Relaxed structures from a DFT study of antisite disorder in Os2Al3 (I4/mmm); long-range order parameter 0.00, where 1 is ordered and 0 random, begun with parallel moments

They can include metastable forms, forms that only their symmetry keeps from distorting, and reference structures, such as a clean host or a free molecule. Many lattices were held, and may come from another functional. Learned potentials proposed many of the starting structures, and made any amorphous part.

A periodic cell (120 Al and 80 Os atoms), relaxed in PBEsol with the lattice free:
200
Lattice="5.7413 12.7364 0.0613 -11.6081 6.4372 0.0162 0.0131 0.0636 15.5764" pbc="T T T"
Al -2.82 3.316 0.11
Os -8.529 6.058 0.098
Al -2.834 6.747 0.103
Os -0.035 6.776 0.053
Os 2.713 6.924 0.087
Al 2.836 9.543 0.146
Al 0.218 15.657 0.37
Os -6.259 16.515 0.497
Os -1.431 1.368 1.208
Al -4.278 10.827 1.299
Al -6.943 14.298 1.272
Os 1.564 4.653 1.372
Al -1.182 4.925 1.356
Os -9.899 8.087 1.381
Al 1.15 11.123 1.388
Al -7.477 11.336 1.435
Al -1.868 14.51 1.384
Al -4.345 4.936 1.593
Al -7.294 7.956 1.639
Al -7.033 4.922 1.739
Al -1.507 8.355 1.777
Os 1.052 8.638 1.784
Os -1.436 10.917 1.833
Os -4.377 14.597 1.758
Al -4.374 17.502 1.786
Os -4.087 8.414 1.852
Al 1.8 14.195 1.924
Al 4.266 11.596 2.097
Al 0.356 6.487 2.729
Os -2.661 6.399 2.834
Os 2.996 6.798 2.825
Al -5.791 12.616 2.845
Al 0.081 3.113 2.935
Os -0.225 15.592 2.936
Os -2.655 3.499 2.979
Os -5.645 6.637 2.976
Al -8.697 9.725 3.034
Al -3.077 12.629 2.963
Os -8.728 6.169 3.133
Al -11.238 6.851 3.067
Al -0.257 12.851 3.065
Os -6.028 9.73 3.162
Al -6.073 15.893 3.178
Al 2.863 9.36 3.281
Al -2.856 15.958 3.336
Al -3.074 9.938 3.616
Al -1.974 1.196 3.731
Al 0.128 10.03 3.714
Al 2.179 11.972 3.695
Al -1.173 5.054 4.343
Al -4.4 4.739 4.404
Os 1.481 4.951 4.375
Al -4.025 7.71 4.501
Al -7.243 7.887 4.484
Os 4.499 11.369 4.543
Al -7.46 11.499 4.491
Al -7.04 5.051 4.551
Al -1.334 7.577 4.69
Os -9.871 8.244 4.661
Al -4.591 14.19 4.68
Os 1.297 7.809 4.826
Os 1.384 14.291 4.799
Al -4.489 17.801 4.789
Os -4.595 11.635 4.869
Os -1.664 11.649 4.9
Al -1.405 14.278 4.865
Al -7.706 14.071 5.05
Al -2.539 3.063 5.486
Al 0.624 11.83 5.615
Al -0.172 0.55 5.758
Al 0.133 3.39 5.925
Al -5.55 9.406 5.91
Al 2.573 9.945 5.909
Os -5.537 6.415 6.038
Os -2.888 9.278 6.081
Al -6.195 15.953 6.111
Os -8.556 6.528 6.181
Al -0.286 9.346 6.201
Al 2.886 12.862 6.22
Os -0.428 16.158 6.232
Al -8.651 9.76 6.32
Al -3.047 16.191 6.309
Os -0.144 5.963 6.515
Os -8.776 12.455 6.641
Al -6.135 12.461 6.642
Al -3.061 12.893 6.609
Al -2.792 6.773 6.798
Os -0.3 13.544 6.998
Os -4.982 17.869 7.263
Al -4.117 2.322 7.405
Al 1.276 7.828 7.526
Os -10.37 8.1 7.49
Al -1.439 11.097 7.621
Al -1.326 1.807 7.692
Al -1.837 4.52 7.709
Os -4.332 4.892 7.665
Al -4.257 10.762 7.737
Al -6.883 7.81 7.806
Al -7.002 5.085 7.869
Os 1.583 11.225 7.87
Al 4.211 11.403 7.887
Al -4.742 14.611 7.917
Al 1.283 4.5 7.981
Os -6.815 10.387 7.958
Al -7.539 14.352 7.966
Os -2.268 14.772 8.204
Os -1.339 8.299 8.313
Os -4.34 8.226 8.41
Os -8.76 6.493 8.981
Al -3.518 16.749 8.983
Al -0.306 6.174 9.148
Al -8.341 12.124 9.173
Os -0.102 15.806 9.18
Al -8.758 9.2 9.296
Os -2.965 12.433 9.253
Al -5.602 12.556 9.321
Al -0.116 12.846 9.272
Al 2.741 13.026 9.404
Os -2.72 2.901 9.471
Os -2.89 6.165 9.528
Al -11.239 6.466 9.517
Al 0.255 9.746 9.482
Al 0.179 2.761 9.585
Al 2.897 9.857 9.629
Al -5.993 16.403 9.632
Al -2.802 9.86 9.699
Os -5.722 6.205 9.781
Al -5.852 9.536 9.983
Os -4.267 14.713 10.396
Os -7.269 14.146 10.534
Os 1.304 4.787 10.551
Al 1.778 7.44 10.602
Al -4.375 4.348 10.728
Al -7.423 4.66 10.745
Al -1.7 14.442 10.85
Al -1.311 4.476 10.962
Al -4.221 7.933 11.048
Al -1.556 7.88 10.973
Os 1.252 11.596 10.966
Os 4.215 11.645 10.975
Al 1.168 14.432 11.044
Al -7.459 7.573 11.089
Al -1.414 1.616 11.243
Al -1.412 11.652 11.198
Os -4.204 17.692 11.227
Al -4.279 11.533 11.265
Os -6.933 11.554 11.275
Os -9.986 7.978 11.358
Os 2.785 9.428 12.076
Os -3.011 5.942 12.228
Os -6.092 15.927 12.153
Al -0.001 9.721 12.342
Os -2.797 9.756 12.335
Al -8.85 10.013 12.379
Al -5.701 6.143 12.508
Al 0.306 6.109 12.473
Os -5.655 9.614 12.513
Al -5.583 13.408 12.467
Os -2.974 3.222 12.56
Al -3.358 15.748 12.624
Al -5.816 19.096 12.64
Al 2.646 12.786 12.734
Os -8.656 13.01 12.678
Os -2.996 13.103 12.769
Os -0.125 13.203 12.866
Os 0.109 3.396 12.972
Al -8.649 6.029 12.983
Al 0.408 15.645 13.262
Os -1.403 7.709 13.53
Os -7.437 8.144 13.619
Os -4.149 7.83 13.711
Os 4.147 10.866 13.736
Al 1.402 8.154 13.869
Os -7.175 11.259 13.926
Al -1.557 11.29 13.885
Al -9.939 8.034 14.05
Al -4.325 11.186 13.975
Os -4.768 17.393 14
Al -1.518 1.74 14.113
Os 1.331 11.088 14.073
Os -1.485 5.045 14.165
Al -7.207 14.622 14.155
Al -6.886 4.603 14.378
Os -4.307 5.046 14.446
Al 1.616 5.072 14.414
Os -1.671 14.771 14.407
Os -4.593 14.598 14.551
Os 1.736 14.031 14.844
Os -2.825 9.511 15.205
Al -0.296 9.539 15.309
Os -5.784 9.427 15.392
Al -5.829 6.828 15.473
Al -8.454 9.59 15.486
Al 3.237 12.279 15.51
Al -0.341 12.744 15.526
Al 0.15 3.151 15.558
Os -5.747 12.506 15.608
Os -2.989 12.686 15.616
Al -3.198 16.339 15.575
Al -5.648 19.105 15.635

A periodic cell (120 Al and 80 Os atoms), relaxed in PBEsol with the lattice free:
200
Lattice="-13.152 -0.0137 0.0885 -0.1003 0.0599 14.6289 0.0174 15.0749 0.0663" pbc="T T T"
Os -9.847 12.112 0.14
Al -6.484 8.858 0.209
Os -2.807 11.651 0.197
Al -3.677 14.244 0.156
Al -12.525 2.958 0.447
Al -3.33 9.081 0.479
Al -0.259 12.085 0.457
Al -0.444 6.491 0.597
Al -8.68 1.296 0.969
Os -8.115 4.249 1.14
Al -7.885 13.386 1.24
Al -11.167 7.717 1.321
Al -1.562 1.338 1.449
Os -7.605 10.892 1.38
Al -5.106 1.619 1.492
Al -1.347 4.192 1.518
Os -5.358 4.307 1.455
Al -8.237 7.608 1.51
Os -5.044 10.798 1.55
Os -11.302 1.03 1.569
Os -1.648 13.871 1.554
Os -11.767 5.114 1.713
Al -4.978 7.159 1.667
Os -12.024 10.228 1.715
Os -11.726 13.375 1.661
Al -1.497 10.272 1.945
Al -5.299 13.389 2.084
Al -2.115 7.524 2.171
Al -10.142 3.156 2.324
Al -9.589 9.671 2.448
Os -7.053 0.108 2.681
Al -7.201 2.684 2.739
Os -3.173 2.698 2.686
Al -9.617 5.763 2.769
Os -9.735 12.15 2.78
Al -3.278 5.345 2.857
Os -6.375 8.903 2.883
Os -3.129 12.003 2.913
Al -9.546 14.786 3.016
Os -13.097 2.814 3.107
Os -6.996 5.87 3.069
Os -3.599 9.225 3.133
Al -3.216 15.043 3.141
Os -13.144 0.109 3.214
Al -0.319 12.269 3.189
Os -0.565 5.917 3.298
Al -12.886 8.467 3.289
Al -7.316 12.394 3.612
Al -5.223 4.165 3.996
Al -11.158 1.485 4.142
Al -5.236 1.286 4.203
Al -8.34 7.828 4.2
Os -5.255 11.065 4.158
Al -11.253 10.662 4.288
Al -11.485 13.384 4.329
Os -11.152 4.299 4.436
Al -4.862 7.278 4.353
Al -8.515 4.187 4.517
Os -1.673 1.391 4.611
Al -1.892 3.993 4.562
Al -1.858 10.61 4.597
Os -5.013 13.781 4.568
Os -8.494 1.75 4.701
Al -11.407 6.82 4.706
Al -2.05 7.796 4.708
Os -8.481 10.247 4.694
Os -1.871 13.642 4.787
Al -7.801 14.5 5.042
Al -9.386 12.425 5.44
Al -6.238 9.163 5.473
Al -6.725 5.88 5.668
Os -4.011 2.938 5.804
Al -12.949 3.181 5.778
Al -3.635 12.075 5.847
Al -3.524 5.606 5.923
Al -0.397 6.012 5.856
Os -9.23 6.204 5.883
Al -12.927 8.995 5.858
Os -12.958 11.685 5.899
Al -12.989 14.918 5.872
Os -3.726 9.509 6.013
Os -10.3 14.841 6.026
Al -3.474 0.129 6.09
Al -6.573 2.86 6.051
Al -9.83 8.727 6.22
Os -6.828 12.459 6.209
Al -10.302 2.655 6.254
Os -6.161 0.392 6.468
Al -11.16 4.97 7.04
Os -5.103 7.169 7.007
Os -1.544 1.822 7.092
Al -1.663 10.264 7.13
Al -8.418 1.327 7.195
Os -1.743 4.436 7.157
Os -1.809 7.588 7.199
Al -8.095 10.487 7.228
Al -1.735 13.496 7.309
Al -7.563 7.717 7.365
Os -12.211 1.512 7.516
Al -8.286 4.409 7.538
Os -11.724 7.506 7.469
Al -5.329 10.683 7.486
Al -11.538 13.081 7.497
Al -8.537 13.749 7.52
Al -5.139 4.394 7.722
Os -4.751 13.412 7.708
Al -11.613 10.289 7.767
Al -4.639 1.724 7.945
Al -9.576 6.465 8.434
Al -3.728 8.72 8.536
Al -10.45 0.234 8.607
Os -9.865 2.784 8.741
Al -13.028 3.566 8.685
Al -3.18 11.808 8.682
Os -2.714 0.396 8.842
Os -6.931 2.662 8.835
Al -3.193 5.926 8.771
Al -0.321 6.146 8.819
Os -9.389 9.042 8.833
Os -0.584 11.765 8.767
Al -6.559 0.075 8.933
Al -0.315 8.875 8.906
Al -6.745 12.388 8.852
Os -3.019 3.243 9.146
Al -13.187 14.903 9.121
Al -6.031 6.361 9.272
Os -6.285 8.935 9.33
Al -9.669 11.465 9.304
Os -11.221 5.008 9.615
Os -11.103 13.334 10.017
Os -8.214 4.776 10.111
Al -11.304 7.684 10.138
Al -4.458 14.017 10.091
Al -8.628 1.314 10.262
Os -11.887 1.967 10.315
Al -1.225 2.07 10.329
Os -2.066 7.592 10.333
Al -4.974 10.777 10.332
Al -1.86 13.494 10.29
Os -4.881 1.576 10.448
Os -5.305 4.188 10.369
Al -8.277 7.38 10.377
Os -11.695 10.24 10.363
Al -2.034 10.287 10.356
Al -8.528 13.614 10.392
Os -7.679 10.984 10.761
Al -1.671 4.925 10.896
Al -4.35 8.243 11.018
Al -12.937 12.251 11.14
Os -9.818 3.125 11.504
Os -0.214 15.017 11.536
Al -2.812 0.583 11.625
Os -7.117 2.837 11.554
Al -9.62 9.473 11.588
Al -3.944 5.816 11.729
Al -0.155 8.844 11.661
Al -10.661 15.035 11.727
Al -6.808 0.289 11.775
Os -12.763 6.267 11.76
Os -3.242 3.228 11.924
Al -12.404 3.77 11.868
Al -10.204 5.614 11.882
Os -6.531 6.424 11.877
Al -6.671 8.969 11.888
Al -6.273 12.572 11.891
Al -10.124 12.032 12.004
Al -3.502 12.131 12.239
Os -4.7 14.31 12.517
Os -2.639 9.521 12.631
Al -1.909 7.111 12.869
Al -1.136 11.364 12.93
Os -8.865 1.163 13.048
Al -4.967 1.726 13.015
Al -1.17 2.078 13.078
Os -8.114 4.61 13.076
Al -8.476 7.51 13.108
Os -11.722 1.573 13.17
Os -5.425 4.377 13.212
Al -11.272 7.777 13.199
Os -1.833 13.785 13.188
Os -12.168 13.175 13.261
Al -7.939 11.03 13.422
Al -8.254 13.748 13.399
Os -4.731 7.67 13.492
Al -4.907 10.363 13.459
Os -1.336 4.687 13.641
Al -11.653 10.566 13.613
Al -11.945 5.271 13.88
Al -6.956 2.69 14.317
Os -10.197 3.408 14.266
Os -5.915 12.505 14.354
Os -6.359 0.134 14.543
Al -0.586 9.084 14.473
Os -9.617 9.288 14.481
Al -10.445 14.686 14.459
Al -3.37 3.234 14.638
Al -3.553 5.772 14.603
Os -6.811 6.222 14.647
Al -13.192 15.038 14.635
Os -9.727 6.148 14.675

A periodic cell (120 Al and 80 Os atoms), relaxed in PBEsol with the lattice free:
200
Lattice="6.0972 12.223 0.0909 -12.2305 6.1296 0.0675 -0.0209 3.1733 15.415" pbc="T T T"
Al -0.37 0.283 0.017
Al 2.911 12.561 0.099
Os -6.106 3.151 0.234
Al -3.286 12.427 0.179
Os 0.251 12.482 0.211
Os -0.118 5.949 0.256
Al -9.339 6.353 0.264
Al -3.222 15.308 0.308
Os -6.39 15.458 0.37
Al -4.068 10.217 1.064
Os 1.501 10.304 1.26
Al 1.879 4.617 1.407
Os -4.509 4.764 1.424
Al 1.571 7.72 1.356
Al -1.256 10.848 1.4
Al -4.401 7.526 1.522
Al -10.84 8.024 1.499
Os 4.283 10.924 1.522
Al -7.425 13.165 1.476
Os -4.972 13.754 1.601
Os -1.919 1.748 1.695
Al -1.8 4.548 1.729
Al -7.782 4.606 1.681
Al -4.723 16.881 1.695
Al -1.573 7.476 1.801
Al -1.352 13.744 1.807
Al -7.743 7.794 1.86
Al 1.582 14.056 1.978
Os -7.663 10.481 2.06
Al -5.497 11.564 2.773
Os -2.951 11.986 2.767
Al 0.293 6.03 2.86
Os -9.485 6.291 3.034
Al 5.829 12.34 2.964
Os -6.34 15.58 3.043
Os 0.028 3.363 3.06
Os 2.826 6.374 3.072
Al 3.117 9.119 3.111
Os -3.226 15.332 3.089
Al -6.037 5.989 3.171
Al -2.975 9.415 3.179
Al 2.668 11.891 3.315
Os -0.133 15.479 3.275
Al -3.341 6.057 3.411
Al -5.929 9.046 3.421
Al -9.42 9.13 3.376
Al 0.311 9.559 3.386
Os 0.12 12.104 3.389
Os -3.141 3.505 3.536
Os -6.986 13.165 3.972
Al -4.487 13.419 4.274
Al -1.655 13.708 4.409
Os 4.5 13.711 4.515
Al -1.265 4.806 4.621
Al -1.372 7.558 4.579
Al -7.615 10.681 4.62
Al -4.77 16.897 4.648
Os 4.542 10.874 4.719
Al 1.527 13.929 4.681
Al -1.805 16.785 4.726
Al 1.611 4.788 4.778
Al -7.892 7.357 4.784
Al -11.051 7.649 4.758
Al 1.526 7.562 4.942
Al -1.698 10.959 4.85
Al -4.989 4.322 5.076
Al -4.131 8.081 5.097
Os -4.26 10.643 5.079
Os 1.829 10.162 5.345
Al -8.462 14.725 5.772
Os -5.994 14.982 5.778
Os -3.052 6.048 5.874
Al -2.741 3.205 6.046
Os -6.292 8.898 5.97
Os -9.261 9.114 6.035
Os 0.008 3.301 6.124
Al 0.279 12.252 6.082
Al -3.318 15.135 6.141
Al -5.794 6.447 6.177
Os -8.836 12.263 6.197
Al -6.116 12.399 6.283
Os -0.505 14.878 6.257
Os 2.972 12.598 6.403
Os -3.342 18.21 6.423
Al -6.629 18.647 6.509
Al -0.139 6.121 6.634
Al -0.091 8.971 6.553
Al -2.841 9.442 6.819
Al -3.436 12.28 6.793
Os 4.397 10.532 7.411
Al -7.563 10.487 7.464
Al -10.474 10.761 7.522
Al -5.115 16.625 7.491
Al -1.433 16.812 7.515
Os -4.674 4.571 7.564
Al -7.837 7.59 7.558
Al -10.871 7.822 7.66
Al 1.597 14.228 7.686
Os -1.803 7.409 7.924
Os -4.436 7.717 7.906
Os 2.154 8.333 7.891
Os -4.94 10.551 7.856
Al 1.685 10.821 7.851
Os -1.924 4.662 7.962
Al -7.275 14.294 8.014
Al -1.245 11.143 8.063
Al -1.887 13.875 8.11
Os 4.527 14.237 8.071
Os -4.62 14.174 8.177
Al -8.938 12.377 8.811
Al 0.067 3.508 9.132
Al -3.442 18.151 9.095
Os -6.336 18.251 9.099
Al -6.057 6.037 9.191
Os 0.341 6.061 9.206
Al -0.083 8.838 9.189
Al -6.032 12.297 9.191
Os -0.212 15.244 9.209
Al -6.228 9.046 9.276
Al -9.128 9.175 9.338
Os -2.912 9.502 9.346
Os 3.181 12.386 9.338
Al 0.527 12.637 9.442
Os -3.091 12.135 9.452
Os -3.519 5.848 9.597
Al 3.265 9.828 9.629
Os 2.817 15.385 9.695
Al -3.133 15.616 9.678
Al -5.91 15.71 9.83
Al 1.959 7.671 10.51
Al -7.846 7.366 10.623
Os -1.659 7.413 10.62
Os -1.492 4.77 10.732
Al -1.216 10.847 10.732
Os 4.876 14.044 10.749
Al -4.808 19.807 10.688
Os -4.78 7.773 10.818
Os -5.051 10.742 10.842
Al -7.691 10.948 10.858
Al -10.337 11.003 10.894
Al -1.558 13.795 10.906
Al -4.47 13.505 10.995
Al 0.977 16.66 11.034
Al -7.538 14.05 11.078
Os -1.601 17.095 11.13
Os -4.635 17.31 11.215
Os 1.327 10.873 11.252
Os -7.459 17.136 11.329
Os 1.134 13.992 11.408
Al -3.117 9.233 11.941
Os 0.398 6.406 12.006
Al 0.071 8.821 11.995
Os -9.215 9.048 11.951
Os -3.338 6.014 12.178
Al 3.143 12.667 12.156
Al -6.429 9.074 12.298
Al -11.915 9.294 12.398
Os -2.754 11.957 12.367
Os -8.978 12.524 12.446
Os 2.971 15.579 12.395
Al -6.293 6.435 12.488
Al 3.057 9.469 12.457
Al -6.246 12.325 12.534
Os -5.699 15.019 12.53
Al -3.199 15.652 12.617
Al -0.26 12.441 12.702
Al -0.322 15.441 12.745
Al -6.177 18.756 12.827
Al -3.227 18.766 12.764
Al -1.268 5.005 13.33
Os -1.71 7.673 13.455
Al -1.396 10.255 13.686
Al -4.546 10.646 13.692
Os -4.706 7.916 13.813
Al -8.173 10.575 13.767
Al 1.279 10.622 13.867
Al -4.139 13.515 13.887
Os 4.397 14.229 13.927
Os 1.28 17.182 13.921
Al -7.7 14.009 13.991
Al -7.197 16.657 14.035
Al 1.492 7.56 14.07
Al 1.521 13.997 14.058
Os -10.992 10.981 14.208
Os -1.715 14.134 14.228
Os -4.697 17.15 14.184
Al -1.576 17.073 14.223
Os -7.798 7.98 14.32
Os -4.725 20.18 14.461
Al -3.169 6.317 15.194
Os 3.014 9.439 15.2
Al -2.957 9.101 15.27
Os -2.761 11.697 15.295
Al -0.263 12.183 15.321
Al 3.295 12.264 15.282
Al -0.461 6.366 15.429
Al -6.333 12.23 15.438
Os -5.794 14.787 15.408
Al -6.135 9.345 15.459
Os -8.922 12.335 15.452
